Relaxed structures: Pm-3m ScPt(110) on P6/mmm LaGa2(0001)

8 cells of ScPt(110) on 8 of LaGa2(0001), with [1-11] along [5-4-10]; the film is strained by +4.9% and −0.6% in the plane and −1.7% along its normal. The learned potential PET-MAD placed the film on the substrate, for up to three pairs of terminations. DFT then relaxed up to 6 Å on each side of the interface, with the rest of the substrate held and the rest of the film rigid, and the same atoms of each slab alone.

The interface (48 Ga, 24 La, 40 Pt and 40 Sc atoms), relaxed in r2SCAN+rVV10:
152
Lattice="-2.1416 11.1279 0 -10.7079 -3.7093 0 0 0 35.84" pbc="T T F"
La -8.565 0.001 6.88
La -4.282 0.001 6.88
La 0.001 0.001 6.88
La -10.707 3.71 6.88
La -6.424 3.71 6.88
La -2.141 3.71 6.88
La -8.565 7.419 6.88
La -4.282 7.419 6.88
Ga -8.564 -2.476 8.787
Ga -10.705 -1.241 8.814
Ga -6.421 -1.241 8.814
Ga -10.705 1.233 8.787
Ga -6.422 1.233 8.787
Ga -2.139 1.233 8.787
Ga -8.563 2.468 8.814
Ga -4.28 2.468 8.814
Ga -8.564 4.942 8.787
Ga -4.281 4.942 8.787
Ga -10.705 6.178 8.814
Ga -6.421 6.178 8.814
Ga -2.138 6.178 8.814
Ga -6.422 8.652 8.787
Ga -2.139 8.652 8.787
Ga -4.28 9.887 8.814
La -8.558 0 11.127
La -4.275 0 11.127
La -10.7 3.709 11.127
La -6.417 3.709 11.127
La -2.134 3.709 11.127
La -12.842 7.418 11.127
La -8.558 7.418 11.127
La -4.275 7.418 11.127
Ga -8.566 -2.473 13.274
Ga -10.708 -1.236 13.274
Ga -6.425 -1.236 13.274
Ga -10.708 1.236 13.274
Ga -6.425 1.236 13.274
Ga -2.142 1.236 13.274
Ga -8.566 2.473 13.274
Ga -4.283 2.473 13.274
Ga -8.566 4.946 13.274
Ga -4.283 4.946 13.274
Ga -10.708 6.182 13.274
Ga -6.425 6.182 13.274
Ga -2.142 6.182 13.274
Ga -6.425 8.655 13.274
Ga -2.142 8.655 13.274
Ga -4.283 9.892 13.274
La -8.554 -0.024 15.488
La -4.281 -0.032 15.547
La -10.675 3.797 15.529
La -8.587 7.455 15.507
La -10.692 -3.682 15.552
La -6.452 3.628 15.563
La -2.259 3.667 15.566
La -4.155 7.449 15.598
Ga -10.757 1.25 17.019
Ga -6.397 6.18 17.061
Ga -6.375 -1.265 17.481
Ga -10.603 6.254 17.547
Ga -6.513 1.192 17.639
Ga -2.202 1.198 17.593
Ga -8.68 -2.393 17.678
Ga -8.672 2.411 17.739
Ga -4.375 2.427 17.692
Ga -4.318 4.931 17.741
Ga -2.002 8.663 17.658
Ga -4.197 9.896 17.689
Ga -10.836 -1.108 17.774
Ga -8.47 5.005 17.82
Ga -6.365 8.565 17.823
Ga -2.045 6.165 17.899
Sc -4.797 0.311 19.81
Sc -10.655 1.279 19.826
Sc -12.151 6.889 19.845
Sc -2.463 2.812 19.882
Pt -11.53 4.003 19.93
Sc -6.214 5.946 19.858
Sc -3.753 8.18 19.906
Pt -7.737 1.008 19.951
Pt -5.366 3.203 20.015
Pt -9.37 6.269 19.971
Sc -7.234 -2.043 20.09
Pt -9.996 -1.564 20.111
Pt -2.102 -0.036 20.055
Pt -3.333 5.524 20.057
Sc -8.417 3.618 20.299
Pt -6.596 8.733 20.315
Pt -3.611 1.511 22.128
Pt -1.262 3.828 22.143
Sc -1.932 6.61 22.149
Pt -2.504 9.41 22.142
Sc -9.002 -0.257 22.21
Sc -0.762 1.104 22.2
Sc -6.547 1.891 22.173
Pt -9.993 2.461 22.189
Sc -4.2 4.238 22.232
Pt -6.86 4.661 22.243
Sc -10.327 5.216 22.188
Pt -4.851 7.042 22.219
Sc -7.815 7.353 22.235
Pt -10.789 7.967 22.183
Pt -6.004 -0.828 22.251
Sc -5.283 9.858 22.29
Sc -7.302 -2.015 24.469
Pt -10.247 -1.551 24.469
Pt -1.948 -0.16 24.469
Sc -4.893 0.304 24.469
Pt -7.837 0.768 24.469
Sc -10.782 1.231 24.469
Sc -2.483 2.622 24.469
Pt -5.428 3.086 24.469
Sc -8.373 3.55 24.469
Pt -11.318 4.013 24.469
Pt -3.019 5.404 24.469
Sc -5.963 5.868 24.469
Pt -8.908 6.332 24.469
Sc -11.853 6.795 24.469
Sc -3.554 8.186 24.469
Pt -6.499 8.65 24.469
Sc -9.044 -0.392 26.724
Sc -0.746 0.999 26.724
Sc -6.635 1.926 26.724
Sc -4.226 4.244 26.724
Sc -10.115 5.172 26.724
Sc -1.817 6.563 26.724
Sc -7.706 7.49 26.724
Sc -5.296 9.808 26.724
Pt -6.1 -0.855 26.764
Pt -3.691 1.464 26.764
Pt -9.58 2.391 26.764
Pt -1.281 3.782 26.764
Pt -7.171 4.709 26.764
Pt -4.761 7.027 26.764
Pt -10.651 7.955 26.764
Pt -2.352 9.346 26.764
Pt -10.251 -1.55 28.777
Pt -1.952 -0.159 28.777
Pt -7.842 0.769 28.777
Pt -5.433 3.087 28.777
Pt -11.322 4.014 28.777
Pt -3.023 5.405 28.777
Pt -8.912 6.333 28.777
Pt -6.503 8.651 28.777
Sc -7.306 -2.01 28.993
Sc -4.896 0.308 28.993
Sc -10.786 1.236 28.993
Sc -2.487 2.627 28.993
Sc -8.376 3.554 28.993
Sc -5.967 5.872 28.993
Sc -11.856 6.799 28.993
Sc -3.558 8.19 28.993

The strained slab of Pm-3m ScPt(110) alone (40 Pt and 40 Sc atoms), relaxed in r2SCAN+rVV10:
80
Lattice="-2.1416 11.1279 0 -10.7079 -3.7093 0 0 0 22.4" pbc="T T F"
Sc -7.318 -1.998 6.678
Sc -4.909 0.321 6.678
Sc -10.798 1.248 6.678
Sc -2.499 2.639 6.678
Sc -8.389 3.566 6.678
Sc -5.98 5.885 6.678
Sc -11.869 6.812 6.678
Sc -3.57 8.203 6.678
Pt -10.263 -1.535 6.897
Pt -1.965 -0.144 6.897
Pt -7.854 0.783 6.897
Pt -5.445 3.102 6.897
Pt -11.334 4.029 6.897
Pt -3.036 5.42 6.897
Pt -8.925 6.347 6.897
Pt -6.516 8.666 6.897
Pt -6.113 -0.838 8.925
Pt -3.704 1.48 8.925
Pt -9.593 2.408 8.925
Pt -1.294 3.799 8.925
Pt -7.184 4.726 8.925
Pt -4.774 7.044 8.925
Pt -10.664 7.972 8.925
Pt -2.365 9.363 8.925
Sc -9.06 -0.375 8.951
Sc -0.761 1.016 8.951
Sc -6.651 1.944 8.951
Sc -4.241 4.262 8.951
Sc -10.131 5.189 8.951
Sc -1.832 6.58 8.951
Sc -7.721 7.508 8.951
Sc -5.312 9.826 8.951
Sc -7.321 -1.995 11.2
Pt -10.266 -1.531 11.2
Pt -1.967 -0.14 11.2
Sc -4.912 0.324 11.2
Pt -7.856 0.787 11.2
Sc -10.801 1.251 11.2
Sc -2.502 2.642 11.2
Pt -5.447 3.106 11.2
Sc -8.392 3.569 11.2
Pt -11.336 4.033 11.2
Pt -3.038 5.424 11.2
Sc -5.982 5.888 11.2
Pt -8.927 6.351 11.2
Sc -11.872 6.815 11.2
Sc -3.573 8.206 11.2
Pt -6.518 8.669 11.2
Pt -6.119 -0.835 13.494
Sc -9.063 -0.373 13.455
Sc -0.765 1.018 13.455
Pt -3.71 1.483 13.494
Sc -6.654 1.946 13.455
Pt -9.599 2.411 13.494
Pt -1.3 3.802 13.494
Sc -4.245 4.264 13.455
Pt -7.19 4.729 13.494
Sc -10.134 5.191 13.455
Sc -1.836 6.582 13.455
Pt -4.78 7.047 13.494
Sc -7.725 7.51 13.455
Pt -10.67 7.975 13.494
Pt -2.371 9.366 13.494
Sc -5.316 9.828 13.455
Pt -10.27 -1.53 15.508
Pt -1.971 -0.139 15.508
Pt -7.861 0.788 15.508
Pt -5.452 3.107 15.508
Pt -11.341 4.034 15.508
Pt -3.042 5.425 15.508
Pt -8.931 6.352 15.508
Pt -6.522 8.671 15.508
Sc -7.324 -1.99 15.723
Sc -4.915 0.328 15.723
Sc -10.805 1.255 15.723
Sc -2.506 2.646 15.723
Sc -8.395 3.574 15.723
Sc -5.986 5.892 15.723
Sc -11.875 6.819 15.723
Sc -3.577 8.21 15.723

The interface (48 Ga, 24 La, 40 Pt and 40 Sc atoms), relaxed in r2SCAN+rVV10:
152
Lattice="-2.1416 11.1279 0 -10.7079 -3.7093 0 0 0 35.84" pbc="T T F"
Ga -8.564 -2.482 6.802
Ga -10.706 -1.245 6.801
Ga -6.423 -1.245 6.801
Ga -10.706 1.227 6.802
Ga -6.423 1.227 6.802
Ga -2.139 1.227 6.802
Ga -8.564 2.464 6.801
Ga -4.281 2.464 6.801
Ga -8.564 4.937 6.802
Ga -4.281 4.937 6.802
Ga -10.706 6.173 6.801
Ga -6.423 6.173 6.801
Ga -2.139 6.173 6.801
Ga -6.423 8.646 6.802
Ga -2.139 8.646 6.802
Ga -4.281 9.883 6.801
La -8.56 -0.001 8.698
La -4.277 -0.001 8.698
La -10.701 3.708 8.698
La -6.418 3.708 8.698
La -2.135 3.708 8.698
La -12.843 7.418 8.698
La -8.56 7.418 8.698
La -4.277 7.418 8.698
Ga -8.566 -2.473 10.867
Ga -10.708 -1.236 10.867
Ga -6.425 -1.236 10.867
Ga -10.708 1.236 10.867
Ga -6.425 1.236 10.867
Ga -2.142 1.236 10.867
Ga -8.566 2.473 10.867
Ga -4.283 2.473 10.867
Ga -8.566 4.946 10.867
Ga -4.283 4.946 10.867
Ga -10.708 6.182 10.867
Ga -6.425 6.182 10.867
Ga -2.142 6.182 10.867
Ga -6.425 8.655 10.867
Ga -2.142 8.655 10.867
Ga -4.283 9.892 10.867
La -8.58 -0.004 13.081
La -4.273 0.009 13.056
La -0.006 -0.001 13.113
La -10.71 3.704 13.084
La -6.422 3.708 13.061
La -2.133 3.713 13.082
La -8.57 7.409 13.055
La -4.262 7.423 13.081
Ga -8.557 -2.51 15.246
Ga -10.716 1.207 15.211
Ga -6.417 1.234 15.225
Ga -4.276 2.515 15.243
Ga -6.419 6.184 15.247
Ga -6.431 8.682 15.239
Ga -6.408 -1.258 15.285
Ga -2.149 1.272 15.304
Ga -8.563 4.905 15.251
Ga -2.125 6.185 15.263
Ga -4.299 9.936 15.322
Ga -8.57 2.42 15.422
Ga -4.27 4.99 15.421
Ga -10.687 6.151 15.399
Ga -10.703 -1.235 15.539
Ga -2.147 8.643 15.471
La -6.412 3.72 17.398
La -8.423 7.279 17.405
La -8.354 -0.214 17.484
La -4.425 0.241 17.481
La -4.468 7.606 17.466
La -2.146 11.101 17.54
La -10.608 3.561 17.551
La -2.249 3.816 17.628
Pt -4.1 2.854 19.797
Sc -11.046 -1.125 20.148
Pt -6.058 0.706 20.097
Pt -11.697 1.721 20.062
Sc -4.088 5.656 20.144
Pt -7.214 6.321 20.13
Pt -8.236 -1.459 20.206
Sc -8.914 1.376 20.228
Pt -9.461 4.128 20.227
Sc -10.093 6.815 20.228
Sc -1.84 8.195 20.196
Sc -7.516 9.156 20.196
Sc -2.796 0.331 20.311
Pt -4.686 8.565 20.268
Pt -2.142 10.947 20.44
Sc -6.586 3.582 20.495
Sc -2.277 4.139 22.236
Pt -4.197 -0.893 22.439
Sc -7.108 -0.326 22.396
Pt -10.059 0.066 22.425
Sc -4.674 1.881 22.355
Sc -10.719 2.853 22.387
Sc -8.327 5.211 22.447
Pt -2.898 6.936 22.382
Sc -5.849 7.37 22.355
Pt -8.713 7.973 22.4
Sc -9.469 -2.668 22.456
Pt -1.593 1.463 22.455
Pt -7.878 2.405 22.511
Pt -5.027 4.652 22.463
Pt -11.206 5.609 22.466
Sc -3.447 9.728 22.462
Pt -8.375 -1.542 24.669
Sc -3.021 0.313 24.669
Pt -5.966 0.776 24.669
Sc -8.911 1.24 24.669
Sc -0.612 2.631 24.669
Pt -3.557 3.095 24.669
Sc -6.501 3.558 24.669
Pt -9.446 4.022 24.669
Pt -1.147 5.413 24.669
Sc -4.092 5.877 24.669
Pt -7.037 6.34 24.669
Sc -9.981 6.804 24.669
Sc -1.683 8.195 24.669
Pt -4.627 8.659 24.669
Sc -7.572 9.122 24.669
Pt -2.218 10.977 24.669
Sc -9.582 -2.702 26.924
Sc -7.173 -0.383 26.924
Sc -4.763 1.935 26.924
Sc -10.653 2.862 26.924
Sc -2.354 4.253 26.924
Sc -8.243 5.181 26.924
Sc -5.834 7.499 26.924
Sc -3.425 9.817 26.924
Pt -4.228 -0.846 26.963
Pt -10.117 0.081 26.963
Pt -1.819 1.472 26.963
Pt -7.708 2.4 26.963
Pt -5.299 4.718 26.963
Pt -11.188 5.645 26.963
Pt -2.89 7.036 26.963
Pt -8.779 7.964 26.963
Pt -8.379 -1.541 28.977
Pt -5.97 0.778 28.977
Pt -3.561 3.096 28.977
Pt -9.45 4.023 28.977
Pt -1.152 5.414 28.977
Pt -7.041 6.342 28.977
Pt -4.632 8.66 28.977
Pt -2.222 10.978 28.977
Sc -3.025 0.317 29.193
Sc -8.914 1.244 29.193
Sc -0.615 2.635 29.193
Sc -6.505 3.563 29.193
Sc -4.095 5.881 29.193
Sc -9.985 6.808 29.193
Sc -1.686 8.199 29.193
Sc -7.575 9.127 29.193
